Relaxed surfaces of SrSmFeO4 (Aem2)

Miller indices refer to the conventional cell with roughly a = 5.5 Å, b = 5.4 Å, c = 12.4 Å. A slab's termination, or an adsorbate's site, needn't be the most stable one. Unless it was free, the lattice is the bulk crystal's, which may come from another functional.

A (100) slab (4 Fe, 16 O, 4 Sm and 4 Sr atoms), relaxed in r2SCAN+U with the first 12 atoms held:
28
Lattice="5.424 0 0 -2.712 6.1416 0 0 0 26.5543" pbc="T T F"
O 1.356 2.007 11.546
Sm 4.068 1.677 11.765
Sr 1.356 4.332 11.92
Fe -1.356 6.052 11.901
O -1.356 3.958 12.073
O 0 0.246 13.277
O 2.712 0.246 13.277
O 1.356 3.958 14.481
Sr -1.356 4.332 14.635
Fe 1.356 6.052 14.653
Sm 1.356 1.677 14.789
O 4.068 2.007 15.008
O 2.294 0.191 8.054
O 1.384 4.057 9.013
Sr -1.426 4.322 9.027
Fe 1.131 6.04 9.09
Sm 1.245 1.757 9.293
O 4.264 1.942 9.386
O -2.644 6.03 10.381
O 0.091 6.082 10.659
O -2.621 6.082 15.895
O 0.068 6.03 16.173
O 1.552 1.942 17.168
Sm 3.957 1.757 17.262
O -1.328 4.057 17.541
Sr 1.286 4.322 17.527
Fe -1.581 6.04 17.464
O 5.006 0.191 18.5

A (100) slab (4 Fe, 16 O, 4 Sm and 4 Sr atoms), relaxed in r2SCAN+U with the first 13 atoms held:
28
Lattice="5.424 0 0 -2.712 6.1416 0 0 0 25.3504" pbc="T T F"
Sm 4.068 1.677 10.561
Sr 1.356 4.332 10.716
Fe -1.356 6.052 10.697
O -1.356 3.958 10.869
O 0 0.246 12.073
O 2.712 0.246 12.073
O 1.356 3.958 13.277
Sr -1.356 4.332 13.431
Fe 1.356 6.052 13.449
Sm 1.356 1.677 13.585
O 4.068 2.007 13.804
O 0 6.048 14.847
O 2.712 6.048 14.847
O 1.356 3.98 7.763
Fe 1.356 5.939 7.844
Sr -1.356 4.263 8.006
Sm 1.356 1.72 8.164
O 4.068 1.94 8.172
O -2.67 6.091 9.241
O -0.042 6.091 9.241
O 1.356 2.048 10.324
O 1.356 1.99 15.82
Sm 4.068 1.67 16.119
O -1.356 4.04 16.219
Fe -1.356 6.076 16.309
Sr 1.356 4.38 16.465
O 0 0.173 17.372
O 2.712 0.173 17.372

A (010) slab (8 Fe, 32 O, 8 Sm and 8 Sr atoms), relaxed in r2SCAN+U with the first 24 atoms held:
56
Lattice="5.5472 0 0 0 12.2833 0 0 0 26.3079" pbc="T T F"
Fe 4.149 0.09 11.798
Sr 1.416 1.809 11.798
O 3.978 2.183 11.798
O 1.042 4.134 11.798
Sm 4.286 4.465 11.798
Fe 1.398 6.232 11.798
Sr 4.131 7.951 11.798
O 1.57 8.325 11.798
O 4.505 10.276 11.798
Sm 1.261 10.606 11.798
O 0 0.094 13.154
O 2.774 5.895 13.154
O 0 6.235 13.154
O 2.774 12.037 13.154
Fe 1.398 0.09 14.51
Sr 4.131 1.809 14.51
O 1.57 2.183 14.51
O 4.505 4.134 14.51
Sm 1.261 4.465 14.51
Fe 4.149 6.232 14.51
Sr 1.416 7.951 14.51
O 3.978 8.325 14.51
O 1.042 10.276 14.51
Sm 4.286 10.606 14.51
O 0.367 5.985 7.974
O 5.18 12.126 7.974
Fe 1.168 0.077 9.042
Fe 4.379 6.219 9.042
Sr 4.074 1.784 9.083
O 1.518 2.061 9.081
Sr 1.473 7.925 9.083
O 4.03 8.203 9.081
Sm 1.189 4.359 9.292
Sm 4.358 10.5 9.292
O 4.448 4.116 9.442
O 1.099 10.258 9.442
O 2.689 5.957 10.249
O 2.858 12.099 10.249
O 0.054 0.143 10.565
O 5.493 6.285 10.565
O 2.692 5.877 15.718
O 2.855 12.019 15.718
O 0.098 0.138 16.016
O 5.449 6.28 16.016
Sm 4.248 4.389 17.004
Sm 1.298 10.531 17.004
O 3.982 2.075 17.148
O 1.004 4.215 17.093
O 1.565 8.216 17.148
O 4.543 10.356 17.094
Fe 3.931 0.016 17.265
Sr 1.394 1.839 17.283
Fe 1.616 6.157 17.265
Sr 4.153 7.981 17.283
O 3.182 5.906 18.287
O 2.364 12.048 18.287

A (001) slab (4 Fe, 16 O, 4 Sm and 4 Sr atoms), relaxed in r2SCAN+U with the first 10 atoms held:
28
Lattice="5.424 0 0 0 5.5472 0 0 0 26.0279" pbc="T T F"
O 0 2.774 11.816
O 2.712 2.774 11.816
O 0 0 12.156
O 2.712 0 12.156
Fe 1.356 1.398 12.153
Fe 4.068 4.149 12.153
Sr 4.068 1.416 13.872
Sr 1.356 4.131 13.872
O 1.356 1.57 14.246
O 4.068 3.978 14.246
Sr 1.356 1.478 7.82
Sr 4.068 4.069 7.82
O 4.068 1.572 8.107
O 1.356 3.975 8.107
O 1.356 1.057 10.019
O 4.068 4.49 10.019
Sm 4.068 1.266 10.428
Sm 1.356 4.281 10.428
O 4.068 1.087 16.159
O 1.356 4.46 16.159
Sm 1.356 1.286 16.637
Sm 4.068 4.262 16.637
O 0 2.774 17.912
O 2.712 2.774 17.912
Fe 4.068 1.379 18.122
Fe 1.356 4.168 18.122
O 0 0 18.199
O 2.712 0 18.199

A (113) slab (8 Fe, 32 O, 8 Sm and 8 Sr atoms), relaxed in r2SCAN+U with the first 22 atoms held:
56
Lattice="7.7582 0 0 -2.0702 8.4593 0 0 0 26.6587" pbc="T T F"
O 1.809 3.822 11.72
Sr 1.786 6.633 11.74
Sr 5.623 6.661 11.71
Fe 3.741 4.071 11.945
Fe -0.123 4.06 11.956
O 5.688 4.068 11.953
Sm 5.642 1.51 12.08
Sm 1.942 1.389 12.207
O 3.589 0.042 13.149
O -0.087 2.488 13.127
O 3.618 5.673 13.297
O 3.792 2.735 13.361
O 0 5.497 13.483
O -1.867 8.17 13.499
O 5.775 1.155 14.535
Sr 1.831 3.995 14.526
Sr 5.753 3.966 14.556
Fe -0.051 1.404 14.761
O 1.896 1.402 14.769
Fe 3.843 1.394 14.772
Sm -0.22 7.302 14.895
Sm 3.838 7.181 15.023
O 5.756 0.061 8.086
O 1.961 2.261 8.236
O -0.289 4.749 8.18
Sr 0.108 0.828 8.819
Sr 3.642 0.778 8.91
O 1.703 6.646 9.024
Fe -0.199 6.454 9.051
O 5.645 6.625 9.058
Fe 3.688 7.048 9.169
Sm 1.614 4.058 9.284
Sm 5.75 4.13 9.51
O 3.71 5.143 10.2
O -0.441 2.64 10.384
O -0.271 8.348 10.533
O 4.039 2.367 10.702
O -0.21 5.427 10.661
O 3.71 8.067 10.888
O 5.678 5.975 15.74
O 1.843 8.256 15.904
O -0.214 2.993 16.119
O 3.976 2.851 16.294
O 7.718 0.114 16.421
O 1.95 5.516 16.404
Sr 5.755 1.368 17.342
Sr 1.989 1.395 17.482
Fe 5.72 6.806 17.481
O -0.097 6.995 17.531
Sm 0.123 4.609 17.63
O 3.787 6.979 17.621
Fe 1.838 7.387 17.609
Sm 3.606 4.556 17.737
O 5.757 5.042 18.38
O 3.925 0.471 18.568
O 1.805 3.583 18.589
